Relaxed surfaces of AgAu6Sc7O14 (P-1)

Miller indices refer to the conventional cell with roughly a = 8.5 Å, b = 8.5 Å, c = 7.2 Å, alpha = 80.2°, beta = 120.7°, gamma = 120.0°. A slab's termination, or an adsorbate's site, needn't be the most stable one. Unless it was free, the lattice is the bulk crystal's, which may come from another functional.

A (-312) slab (4 Ag, 24 Au, 56 O and 28 Sc atoms), relaxed in r2SCAN:
112
Lattice="9.0853 0 0 -2.1005 15.8959 0 0 0 24.1688" pbc="T T F"
O 7.68 1.411 7.533
O 0.947 3.614 7.593
O 3.245 5.911 7.598
O 5.54 8.154 7.621
O -1.239 10.447 7.581
O 1.066 12.702 7.565
O 3.364 14.978 7.617
Au 2.308 2.222 8.135
Au 0.112 9.051 8.13
Au 2.44 11.334 8.118
Sc 5.86 0.979 8.172
Sc 8.134 3.23 8.167
Au 4.61 4.54 8.176
Sc 1.378 5.481 8.204
Au 6.909 6.773 8.173
Sc 3.636 7.8 8.183
Sc 5.985 10.027 8.198
Sc -0.801 12.317 8.21
Au 4.742 13.601 8.151
Sc 1.478 14.559 8.213
Ag -2.101 15.89 8.205
O 3.707 0.815 8.602
O 5.993 3.128 8.647
O 8.319 5.37 8.621
O 1.49 7.626 8.591
O 3.843 9.94 8.584
O 6.133 12.184 8.615
O -0.635 14.419 8.635
O 5.97 0.859 10.204
O 8.271 3.104 10.194
O 1.488 5.4 10.226
O 3.708 7.724 10.18
O 6.06 9.934 10.223
O -0.725 12.195 10.237
O 1.592 14.479 10.24
Sc 3.895 0.668 10.696
Sc 6.202 2.934 10.722
Sc -0.602 5.178 10.717
Sc 1.679 7.495 10.689
Sc 3.965 9.748 10.686
Sc 6.277 12.014 10.708
Sc -0.499 14.279 10.711
Au 0.562 1.721 10.773
Au 2.868 4.01 10.808
Ag 5.139 6.285 10.808
Au 7.431 8.53 10.804
Au 0.655 10.821 10.828
Au 2.956 13.082 10.827
Au 5.247 15.363 10.78
O 1.942 0.351 11.357
O 4.235 2.612 11.389
O 6.573 4.842 11.393
O -0.276 7.142 11.382
O 2.022 9.438 11.41
O 4.33 11.693 11.398
O 6.61 13.969 11.362
O 4.277 0.263 12.78
O 6.57 2.524 12.811
O -0.199 4.802 12.806
O 2.082 7.078 12.771
O 4.389 9.333 12.759
O 6.687 11.629 12.787
O -0.161 13.93 12.776
Au 3.455 5.69 13.342
Au 5.757 7.951 13.34
Au 7.95 1.154 13.396
Au 1.164 3.408 13.389
Au -1.02 10.241 13.365
Ag 1.272 12.486 13.361
Au 3.543 14.761 13.361
Sc 0.21 15.837 13.447
Sc 4.617 2.207 13.473
Sc 6.91 4.493 13.458
Sc 0.134 6.757 13.461
Sc 2.446 9.024 13.482
Sc 4.732 11.276 13.48
Sc 7.013 13.593 13.452
O 4.819 4.292 13.929
O 7.136 6.576 13.932
O 0.352 8.837 13.946
O 4.924 13.371 13.942
O 2.542 2.017 13.964
O 2.703 11.048 13.989
O -1.86 15.667 13.975
O 7.046 4.353 15.534
O 7.178 13.401 15.548
O 0.418 15.644 15.522
O 4.805 2.06 15.567
O 0.278 6.587 15.554
O 2.569 8.832 15.585
O 4.921 11.145 15.577
Au 6.203 0.654 16.034
Sc 2.652 1.896 15.996
Ag 8.512 2.882 15.964
Sc 4.933 4.212 15.956
Au 1.67 5.171 16.018
Sc 7.212 6.454 15.959
Sc 0.426 8.744 15.971
Au 6.299 9.721 16.039
Sc 2.775 10.971 15.986
Au -0.498 11.998 15.996
Sc 5.033 13.29 15.965
Au 1.802 14.231 15.993
Sc -1.723 15.541 16.001
Au 3.972 7.438 16.051
O 0.871 10.618 16.548
O 0.831 1.464 16.636
O 3.047 3.793 16.551
O 5.345 6.069 16.604
O 7.651 8.324 16.588
O 3.166 12.86 16.57
O 5.464 15.158 16.576

A (1-20) slab (3 Ag, 18 Au, 42 O and 21 Sc atoms), relaxed in r2SCAN with the first 30 atoms held:
84
Lattice="7.1593 0 0 0.1238 12.8818 0 0 0 27.6766" pbc="T T F"
O 3.95 0.602 11.639
O 6.093 8.685 11.849
Sc 2.242 12.484 12.025
Au 5.822 12.5 12.05
O 5.406 3.388 12.243
O 0.409 11.509 12.445
Sc 3.555 2.435 12.645
Au 7.142 2.403 12.64
O 6.888 6.253 12.837
O 1.726 1.425 13.021
Sc 5.059 5.242 13.213
Au 1.472 5.274 13.218
O 1.17 9.049 13.413
O 3.208 4.289 13.615
Au 2.916 8.059 13.808
Sc 6.496 8.075 13.833
O 2.646 11.874 14.009
O 4.665 7.075 14.219
Sc 0.814 10.887 14.438
Au 4.39 10.899 14.418
O 3.894 1.853 14.61
O 6.127 9.908 14.824
Sc 2.122 0.824 15.023
Ag 5.702 0.824 15.023
O 5.4 4.622 15.223
O 0.474 12.677 15.437
Sc 3.554 3.643 15.609
Au 7.137 3.631 15.629
O 6.862 7.454 15.828
O 1.722 2.656 16.038
O 1.104 6.575 7.499
Au 2.913 5.744 7.934
Sc 6.495 5.747 8.013
O 2.657 9.426 8.101
O 4.712 4.885 8.268
Sc 1.043 8.329 8.549
Au 4.386 8.477 8.508
O 4.13 12.215 8.717
O 6.166 7.532 8.844
Sc 2.465 11.162 9.119
Au 5.872 11.243 9.078
O 5.476 2.151 9.406
O 0.486 10.27 9.362
Sc 3.808 1.084 9.692
Au 0.05 1.164 9.724
O 6.917 5.032 9.821
O 1.821 0.177 9.98
Sc 5.004 3.99 10.131
Au 1.49 4.014 10.218
O 1.14 7.861 10.491
O 3.202 2.986 10.574
Ag 2.925 6.815 10.918
Sc 6.471 6.852 10.876
O 2.609 10.625 11.079
O 4.742 5.816 11.252
Sc 0.704 9.706 11.396
Au 4.346 9.646 11.477
Sc 5.088 6.421 16.237
Au 1.453 6.483 16.192
O 1.135 10.253 16.425
O 3.197 5.508 16.582
Au 2.87 9.275 16.769
Sc 6.491 9.284 16.79
O 2.512 0.292 17.092
O 4.613 8.297 17.131
Au 4.35 12.153 17.409
Sc 0.843 12.15 17.52
O 3.886 3.066 17.659
O 6.074 11.129 17.781
Au 5.654 2.078 17.909
Sc 1.897 2.184 17.977
O 0.229 1.1 18.243
O 5.373 5.893 18.248
Au 7.137 4.923 18.566
Sc 3.397 4.977 18.551
O 6.739 8.645 18.789
O 1.708 3.939 18.943
Ag 1.441 7.639 19.047
Sc 4.751 7.818 19.114
O 1.069 11.239 19.397
O 3.223 6.664 19.584
Sc 6.423 10.412 19.612
Au 2.86 10.385 19.749
O 4.67 9.571 20.173
